Relaxed structures: I41/amd Sn(100) on Cmcm ScGe2(010)

4 cells of Sn(100) on 5 of ScGe2(010), with [012] along [10-2]; the film is strained by +2.6% and −4.3% in the plane and +0.7% along its normal. The learned potential PET-MAD placed the film on the substrate, for up to three pairs of terminations. DFT then relaxed up to 6 Å on each side of the interface, with the rest of the substrate held and the rest of the film rigid, and the same atoms of each slab alone.

The interface (Ge40Sc20Sn32), relaxed in r2SCAN+rVV10:
92
Lattice="-7.5549 3.8681 0 -3.7774 -7.7362 0 0 0 38.4" pbc="T T F"
Ge -6.612 -5.803 7.286
Ge -2.835 -5.803 7.286
Ge -8.494 -3.859 7.293
Ge -4.716 -3.859 7.293
Ge -6.612 -1.935 7.286
Ge -2.835 -1.935 7.286
Ge -8.494 0.009 7.293
Ge -4.716 0.009 7.293
Ge -0.939 0.009 7.293
Ge -6.612 1.933 7.286
Sc -4.723 -5.803 9.562
Sc -8.501 -1.935 9.562
Sc -4.723 -1.935 9.562
Sc -0.946 -1.935 9.562
Sc -4.723 1.933 9.562
Ge -10.387 -3.868 10.148
Ge -6.61 -3.868 10.148
Ge -2.832 -3.868 10.148
Ge -6.61 0 10.148
Ge -2.832 0 10.148
Ge -8.499 -3.868 11.864
Ge -4.722 -3.868 11.864
Ge -8.499 0 11.864
Ge -4.722 0 11.864
Ge -0.944 0 11.864
Sc -6.611 -5.802 12.555
Sc -2.833 -5.802 12.555
Sc -6.611 -1.934 12.555
Sc -2.833 -1.934 12.555
Sc -6.611 1.934 12.555
Ge -10.388 -3.868 14.739
Ge -6.611 -3.868 14.739
Ge -2.833 -3.868 14.739
Ge -6.611 0 14.739
Ge -2.833 0 14.739
Ge -4.722 -5.802 14.78
Ge -8.499 -1.934 14.78
Ge -4.722 -1.934 14.78
Ge -0.944 -1.934 14.78
Ge -4.722 1.934 14.78
Sc -8.498 -3.868 16.936
Sc -4.71 -3.871 16.936
Sc -8.513 0.002 16.936
Sc -4.726 -0.002 16.935
Sc -0.945 -0.001 16.941
Ge -6.602 -5.805 17.584
Ge -10.381 -1.938 17.619
Ge -6.612 -1.935 17.612
Ge -2.844 -1.931 17.619
Ge -6.621 1.934 17.583
Ge -4.706 -5.828 19.332
Ge -8.487 -1.941 19.34
Ge -4.738 -1.928 19.341
Ge -0.963 -1.909 19.331
Ge -4.723 1.932 19.298
Sc -10.348 -3.891 19.935
Sc -6.584 -3.916 19.928
Sc -6.643 0.046 19.926
Sc -2.874 0.02 19.935
Sc -2.835 -3.868 20.04
Sn -3.588 -6.259 22.419
Sn -6.646 -6.05 22.446
Sn -2.111 -1.497 22.42
Sn -6.605 2.17 22.449
Sn -4.743 -3.487 22.473
Sn -8.06 -3.372 22.461
Sn -5.189 -0.515 22.467
Sn -8.494 -0.396 22.47
Sn -3.456 -6.88 25.357
Sn -6.96 -5.721 25.36
Sn -4.378 -3.956 25.373
Sn -7.892 -2.836 25.381
Sn -5.361 -1.057 25.387
Sn -2.242 -0.879 25.354
Sn -8.865 0.068 25.37
Sn -6.282 1.834 25.362
Sn -3.727 -5.98 28.369
Sn -7.618 -3.711 28.37
Sn -4.672 -3.079 28.369
Sn -1.952 -1.777 28.37
Sn -8.563 -0.81 28.37
Sn -5.616 -0.178 28.369
Sn -2.897 1.124 28.37
Sn -6.561 2.723 28.369
Sn -7.09 -5.368 31.161
Sn -4.291 -4.29 31.163
Sn -10.901 -3.323 31.163
Sn -8.035 -2.467 31.161
Sn -5.235 -1.389 31.163
Sn -2.369 -0.533 31.161
Sn -8.979 0.434 31.161
Sn -6.179 1.512 31.163

The strained slab of I41/amd Sn(100) alone (Sn32), relaxed in r2SCAN+rVV10:
32
Lattice="-7.5549 3.8681 0 -3.7774 -7.7362 0 0 0 21.6" pbc="T T F"
Sn -3.81 -5.79 6.644
Sn -7.572 -3.894 6.644
Sn -4.754 -2.888 6.644
Sn -1.906 -1.96 6.644
Sn -8.517 -0.993 6.644
Sn -5.699 0.012 6.644
Sn -2.851 0.941 6.644
Sn -6.643 2.914 6.644
Sn -4.303 -4.284 9.35
Sn -10.913 -3.317 9.35
Sn -5.247 -1.383 9.35
Sn -6.191 1.519 9.35
Sn -7.081 -5.404 9.35
Sn -8.025 -2.503 9.35
Sn -2.359 -0.569 9.35
Sn -8.97 0.398 9.35
Sn -3.739 -5.987 12.29
Sn -7.63 -3.718 12.291
Sn -4.684 -3.086 12.29
Sn -1.964 -1.784 12.291
Sn -8.575 -0.817 12.291
Sn -5.628 -0.185 12.29
Sn -2.909 1.117 12.291
Sn -6.572 2.716 12.29
Sn -7.102 -5.375 15.082
Sn -4.303 -4.298 15.085
Sn -10.913 -3.331 15.085
Sn -8.047 -2.474 15.082
Sn -5.247 -1.397 15.085
Sn -2.381 -0.54 15.082
Sn -8.991 0.427 15.082
Sn -6.191 1.504 15.085

The interface (Ge40Sc20Sn32), relaxed in r2SCAN+rVV10:
92
Lattice="-7.5549 3.8681 0 -3.7774 -7.7362 0 0 0 38.4" pbc="T T F"
Sc -8.505 -3.868 7.292
Sc -4.727 -3.867 7.292
Sc -8.505 0.001 7.292
Sc -4.727 0.001 7.292
Sc -0.95 0.001 7.292
Ge -6.616 -5.802 7.51
Ge -2.838 -5.802 7.51
Ge -6.616 -1.934 7.51
Ge -2.838 -1.934 7.51
Ge -6.616 1.934 7.51
Ge -4.723 -5.806 9.343
Ge -8.501 -1.938 9.343
Ge -4.723 -1.938 9.343
Ge -0.946 -1.938 9.343
Ge -4.723 1.93 9.343
Sc -10.39 -3.874 10.077
Sc -6.613 -3.874 10.077
Sc -2.835 -3.874 10.077
Sc -6.613 -0.006 10.077
Sc -2.835 -0.006 10.077
Ge -6.611 -5.802 12.228
Ge -2.833 -5.802 12.228
Ge -6.611 -1.934 12.228
Ge -2.833 -1.934 12.228
Ge -6.611 1.934 12.228
Ge -8.499 -3.868 12.269
Ge -4.722 -3.868 12.269
Ge -8.499 0 12.269
Ge -4.722 0 12.269
Ge -0.944 0 12.269
Sc -4.722 -5.802 14.454
Sc -8.499 -1.934 14.454
Sc -4.722 -1.934 14.454
Sc -0.944 -1.934 14.454
Sc -4.722 1.934 14.454
Ge -10.388 -3.868 15.144
Ge -6.611 -3.868 15.144
Ge -2.833 -3.868 15.144
Ge -6.611 0 15.144
Ge -2.833 0 15.144
Ge -8.493 -3.866 16.826
Ge -4.734 -3.867 16.825
Ge -8.508 0.013 16.825
Ge -4.72 -0.002 16.816
Ge -0.934 -0.01 16.826
Sc -6.601 -5.829 17.538
Sc -6.626 -1.907 17.535
Sc -6.591 1.921 17.548
Sc -2.837 -5.794 17.564
Sc -2.848 -1.927 17.553
Ge -10.37 -3.885 19.636
Ge -6.609 -3.863 19.597
Ge -4.732 -5.803 19.698
Ge -2.833 -3.841 19.662
Ge -4.744 -1.959 19.708
Ge -8.497 -1.939 19.689
Ge -6.594 0.006 19.664
Ge -2.853 -0.012 19.66
Ge -8.494 1.938 19.734
Ge -4.698 1.97 19.706
Sn -5.389 -2.532 22.341
Sn -7.381 3.265 22.263
Sn -4.864 -5.485 22.387
Sn -8.021 -5.383 22.391
Sn -2.266 -3.455 22.353
Sn -8.464 -2.406 22.363
Sn -2.892 -0.441 22.378
Sn -6.696 0.298 22.388
Sn -4.431 -5.987 25.395
Sn -5.407 -3.078 25.447
Sn -8.923 -1.899 25.38
Sn -6.327 -0.194 25.419
Sn -3.246 0.044 25.413
Sn -7.297 2.71 25.422
Sn -7.966 -4.799 25.466
Sn -2.304 -2.853 25.451
Sn -7.675 -5.714 28.392
Sn -4.729 -5.081 28.391
Sn -2.009 -3.78 28.392
Sn -8.62 -2.812 28.392
Sn -5.673 -2.18 28.391
Sn -2.953 -0.878 28.392
Sn -6.617 0.721 28.391
Sn -7.562 3.622 28.391
Sn -4.348 -6.293 31.185
Sn -8.092 -4.469 31.183
Sn -5.292 -3.392 31.185
Sn -2.425 -2.535 31.183
Sn -9.036 -1.568 31.183
Sn -6.236 -0.491 31.185
Sn -3.37 0.366 31.183
Sn -7.181 2.41 31.185
